Relaxed structures from a DFT study of interstitial O at the Σ3 (111)[1-10] symmetric tilt grain boundary in CsCl-type RuAl

They can include metastable forms and reference structures, such as a clean host or a free molecule. Learned potentials proposed many of the starting structures, and made any amorphous part.

A slab (Al56ORu56, net moment 9 μB), relaxed in r2SCAN with the first 20 atoms held:
113
Lattice="8.4373 0 0 4.2186 7.3069 0 0 0 36.33" pbc="T T F"
Al 2.105 2.441 15.773
Al 6.323 2.441 15.773
Al 4.214 6.095 15.773
Al 8.433 6.095 15.773
Ru 2.105 0.006 16.574
Ru 6.323 0.006 16.574
Ru 4.214 3.659 16.574
Ru 8.433 3.659 16.574
Al 4.214 1.224 17.731
Al 8.433 1.224 17.731
Al 6.323 4.877 17.731
Al 10.542 4.877 17.731
Ru 2.105 0.006 18.892
Ru 6.323 0.006 18.892
Ru 4.214 3.659 18.892
Ru 8.433 3.659 18.892
Al 2.105 2.441 19.678
Al 6.323 2.441 19.678
Al 4.214 6.095 19.678
Al 8.433 6.095 19.678
Ru 4.048 3.62 6.49
Ru 8.267 3.62 6.49
Ru 6.489 7.274 6.491
Ru 10.708 7.273 6.49
Al 4.371 1.216 7.216
Al 8.589 1.215 7.216
Al 6.167 4.869 7.216
Al 10.386 4.869 7.216
Ru 2.21 2.452 7.918
Ru 6.428 2.453 7.919
Ru 4.109 6.106 7.919
Ru 8.328 6.106 7.918
Al 2.059 0.011 8.976
Al 6.278 0.011 8.976
Al 4.26 3.664 8.976
Al 8.479 3.664 8.976
Ru 4.206 1.226 9.762
Ru 8.425 1.226 9.763
Ru 6.332 4.88 9.763
Ru 10.55 4.88 9.762
Al 2.102 2.443 10.618
Al 6.321 2.443 10.619
Al 4.217 6.097 10.619
Al 8.435 6.097 10.619
Ru 2.104 0.005 11.483
Ru 6.322 0.005 11.483
Ru 4.215 3.659 11.483
Ru 8.434 3.659 11.483
Al 4.215 1.224 12.383
Al 8.434 1.224 12.383
Al 6.322 4.877 12.383
Al 10.541 4.877 12.383
Ru 2.107 2.442 13.242
Ru 6.325 2.442 13.242
Ru 4.212 6.095 13.242
Ru 8.431 6.095 13.242
Al 2.103 0.006 13.98
Al 6.322 0.006 13.979
Al 4.216 3.66 13.98
Al 8.434 3.659 13.98
Ru 4.213 1.224 15.11
Ru 8.432 1.224 15.11
Ru 6.324 4.877 15.111
Ru 10.543 4.878 15.11
Ru 4.214 1.224 20.356
Ru 8.432 1.224 20.352
Ru 6.324 4.878 20.355
Ru 10.542 4.877 20.355
Al 2.105 0.005 21.483
Al 6.323 0.005 21.484
Al 4.213 3.66 21.482
Al 8.433 3.659 21.484
Ru 2.105 2.444 22.214
Ru 6.322 2.442 22.216
Ru 4.212 6.094 22.214
Ru 8.434 6.094 22.215
Al 4.213 1.223 23.076
Al 8.434 1.224 23.068
Al 6.323 4.878 23.075
Al 10.542 4.877 23.096
Ru 2.101 0.008 23.981
Ru 6.325 0.008 23.981
Ru 4.215 3.659 23.979
Ru 8.431 3.658 23.982
Al 6.322 2.442 24.811
Al 2.109 2.453 24.81
Al 4.206 6.086 24.81
Al 8.439 6.092 24.808
Ru 4.206 1.217 25.685
Ru 8.446 1.217 25.676
Ru 6.326 4.888 25.684
Ru 10.538 4.88 25.734
Al 2.098 0.01 26.568
Al 6.324 0.016 26.564
Al 4.23 3.652 26.563
Al 8.425 3.655 26.566
Ru 6.343 2.43 27.384
Ru 2.107 2.461 27.392
Ru 4.199 6.084 27.392
Ru 8.433 6.096 27.387
Al 4.217 1.21 28.233
Al 8.412 1.238 28.24
Al 6.338 4.883 28.231
Al 10.571 4.861 28.375
Ru 2.063 0.031 29.149
Ru 6.331 0.005 29.145
Ru 8.436 3.656 29.147
Ru 4.291 3.617 29.159
Al 6.399 2.398 29.83
Al 2.192 2.418 29.852
Al 4.28 6.033 29.853
Al 8.276 6.189 29.884
O 9.799 5.302 30.13

A slab (Al56ORu56, net moment 7.4 μB), relaxed in r2SCAN with the first 20 atoms held:
113
Lattice="8.4373 0 0 4.2186 7.3069 0 0 0 36.33" pbc="T T F"
Al 2.105 2.441 15.773
Al 6.323 2.441 15.773
Al 4.214 6.095 15.773
Al 8.433 6.095 15.773
Ru 2.105 0.006 16.574
Ru 6.323 0.006 16.574
Ru 4.214 3.659 16.574
Ru 8.433 3.659 16.574
Al 4.214 1.224 17.731
Al 8.433 1.224 17.731
Al 6.323 4.877 17.731
Al 10.542 4.877 17.731
Ru 2.105 0.006 18.892
Ru 6.323 0.006 18.892
Ru 4.214 3.659 18.892
Ru 8.433 3.659 18.892
Al 2.105 2.441 19.678
Al 6.323 2.441 19.678
Al 4.214 6.095 19.678
Al 8.433 6.095 19.678
O 4.163 3.615 4.57
Ru 4.194 3.642 6.238
Ru 6.332 0.003 6.544
Ru 8.407 3.775 6.481
Ru 6.371 7.243 6.497
Al 4.191 1.298 7.231
Al 8.496 1.29 7.221
Al 6.208 4.804 7.222
Al 10.609 4.813 7.23
Ru 8.418 6.082 7.82
Ru 6.324 2.404 7.917
Ru 4.191 6.133 7.903
Ru 2.128 2.45 7.965
Al 2.092 0.025 8.97
Al 6.319 0.007 9.001
Al 8.437 3.637 8.96
Al 4.217 3.662 9.007
Ru 6.324 4.88 9.748
Ru 4.213 1.221 9.77
Ru 8.429 1.223 9.78
Ru 10.539 4.88 9.766
Al 2.103 2.442 10.621
Al 6.322 2.445 10.611
Al 4.215 6.094 10.608
Al 8.429 6.093 10.598
Ru 2.109 0.001 11.481
Ru 6.318 0.003 11.492
Ru 4.215 3.661 11.497
Ru 8.431 3.666 11.478
Al 4.212 1.226 12.385
Al 8.434 1.226 12.387
Al 6.322 4.877 12.376
Al 10.542 4.875 12.383
Ru 2.105 2.442 13.243
Ru 6.323 2.442 13.24
Ru 4.213 6.096 13.24
Ru 8.432 6.095 13.238
Al 2.104 0.005 13.979
Al 6.323 0.006 13.984
Al 4.215 3.66 13.986
Al 8.432 3.659 13.977
Ru 4.214 1.223 15.11
Ru 8.433 1.224 15.11
Ru 6.325 4.878 15.11
Ru 10.541 4.878 15.11
Ru 4.214 1.224 20.355
Ru 8.433 1.224 20.354
Ru 6.324 4.877 20.354
Ru 10.542 4.877 20.354
Al 2.105 0.005 21.483
Al 6.324 0.005 21.483
Al 4.214 3.658 21.483
Al 8.433 3.658 21.484
Ru 2.105 2.441 22.214
Ru 6.323 2.441 22.214
Ru 4.214 6.094 22.214
Ru 8.433 6.095 22.214
Al 4.214 1.223 23.08
Al 8.433 1.223 23.08
Al 6.324 4.877 23.08
Al 10.542 4.877 23.08
Ru 2.105 0.005 23.98
Ru 6.324 0.005 23.98
Ru 4.214 3.659 23.98
Ru 8.433 3.659 23.98
Al 2.105 2.441 24.809
Al 6.323 2.441 24.809
Al 4.214 6.094 24.809
Al 8.433 6.094 24.809
Ru 4.214 1.222 25.696
Ru 8.433 1.222 25.696
Ru 6.324 4.875 25.696
Ru 10.542 4.875 25.696
Al 2.105 0.004 26.571
Al 6.323 0.004 26.571
Al 4.214 3.657 26.571
Al 8.433 3.657 26.571
Ru 2.105 2.439 27.387
Ru 6.323 2.439 27.387
Ru 4.214 6.093 27.387
Ru 8.433 6.093 27.387
Al 4.214 1.222 28.25
Al 8.433 1.222 28.25
Al 6.323 4.875 28.25
Al 10.542 4.875 28.25
Ru 2.105 0.004 29.177
Ru 6.323 0.004 29.177
Ru 4.214 3.657 29.177
Ru 8.433 3.657 29.177
Al 2.105 2.438 29.837
Al 6.323 2.438 29.837
Al 4.214 6.091 29.837
Al 8.433 6.091 29.837

A slab (Al56ORu56, net moment 9 μB), relaxed in r2SCAN with the first 20 atoms held:
113
Lattice="8.4373 0 0 4.2186 7.3069 0 0 0 36.33" pbc="T T F"
Al 2.105 2.441 15.773
Al 6.323 2.441 15.773
Al 4.214 6.095 15.773
Al 8.433 6.095 15.773
Ru 2.105 0.006 16.574
Ru 6.323 0.006 16.574
Ru 4.214 3.659 16.574
Ru 8.433 3.659 16.574
Al 4.214 1.224 17.731
Al 8.433 1.224 17.731
Al 6.323 4.877 17.731
Al 10.542 4.877 17.731
Ru 2.105 0.006 18.892
Ru 6.323 0.006 18.892
Ru 4.214 3.659 18.892
Ru 8.433 3.659 18.892
Al 2.105 2.441 19.678
Al 6.323 2.441 19.678
Al 4.214 6.095 19.678
Al 8.433 6.095 19.678
Ru 4.051 3.619 6.488
Ru 8.269 3.619 6.488
Ru 6.487 7.273 6.488
Ru 10.706 7.272 6.488
Al 4.369 1.214 7.216
Al 8.588 1.214 7.216
Al 6.169 4.868 7.216
Al 10.388 4.868 7.216
Ru 2.209 2.451 7.917
Ru 6.428 2.452 7.917
Ru 4.111 6.105 7.917
Ru 8.329 6.105 7.917
Al 2.06 0.01 8.975
Al 6.279 0.01 8.975
Al 4.259 3.663 8.975
Al 8.478 3.663 8.975
Ru 4.207 1.226 9.762
Ru 8.426 1.226 9.762
Ru 6.331 4.879 9.762
Ru 10.55 4.879 9.762
Al 2.103 2.442 10.618
Al 6.321 2.442 10.618
Al 4.217 6.096 10.618
Al 8.436 6.096 10.618
Ru 2.104 0.005 11.482
Ru 6.322 0.005 11.482
Ru 4.215 3.658 11.482
Ru 8.434 3.658 11.482
Al 4.215 1.224 12.383
Al 8.434 1.224 12.383
Al 6.323 4.877 12.383
Al 10.541 4.877 12.383
Ru 2.107 2.441 13.241
Ru 6.326 2.441 13.241
Ru 4.212 6.095 13.241
Ru 8.431 6.095 13.241
Al 2.103 0.006 13.979
Al 6.322 0.005 13.979
Al 4.216 3.659 13.979
Al 8.434 3.659 13.979
Ru 4.213 1.224 15.11
Ru 8.432 1.224 15.109
Ru 6.324 4.877 15.11
Ru 10.543 4.877 15.11
Ru 4.216 1.225 20.355
Ru 8.432 1.225 20.357
Ru 6.324 4.875 20.355
Ru 10.544 4.876 20.35
Al 2.107 0.004 21.481
Al 6.325 0.006 21.483
Al 4.217 3.657 21.488
Al 8.433 3.657 21.483
Ru 2.108 2.441 22.214
Ru 6.325 2.441 22.226
Ru 4.216 6.092 22.213
Ru 8.436 6.093 22.207
Al 4.216 1.221 23.08
Al 8.438 1.22 23.081
Al 6.327 4.877 23.079
Al 10.542 4.877 23.071
Ru 2.108 0.003 23.975
Ru 6.329 0.008 23.98
Ru 4.217 3.658 23.991
Ru 8.433 3.653 23.98
Al 2.105 2.431 24.805
Al 4.223 6.099 24.804
Al 8.436 6.093 24.788
Al 6.326 2.44 24.856
Ru 4.224 1.221 25.694
Ru 8.43 1.224 25.698
Ru 6.33 4.87 25.694
Ru 10.549 4.873 25.677
Al 2.104 0.006 26.549
Al 6.334 0.016 26.567
Al 4.233 3.648 26.584
Al 8.429 3.644 26.566
Ru 8.448 6.085 27.343
Ru 2.125 2.451 27.379
Ru 4.215 6.071 27.378
Ru 6.313 2.447 27.51
Al 4.218 1.21 28.24
Al 6.336 4.879 28.241
Al 10.572 4.86 28.242
Al 8.447 1.214 28.257
Ru 8.479 3.686 29.146
Ru 6.357 7.292 29.13
Ru 10.542 7.258 29.146
Ru 4.208 3.661 29.279
Al 2.065 2.38 29.827
Al 8.425 6.098 29.83
Al 4.246 6.156 29.826
Al 6.48 2.353 30.019
O 5.17 3.102 30.874
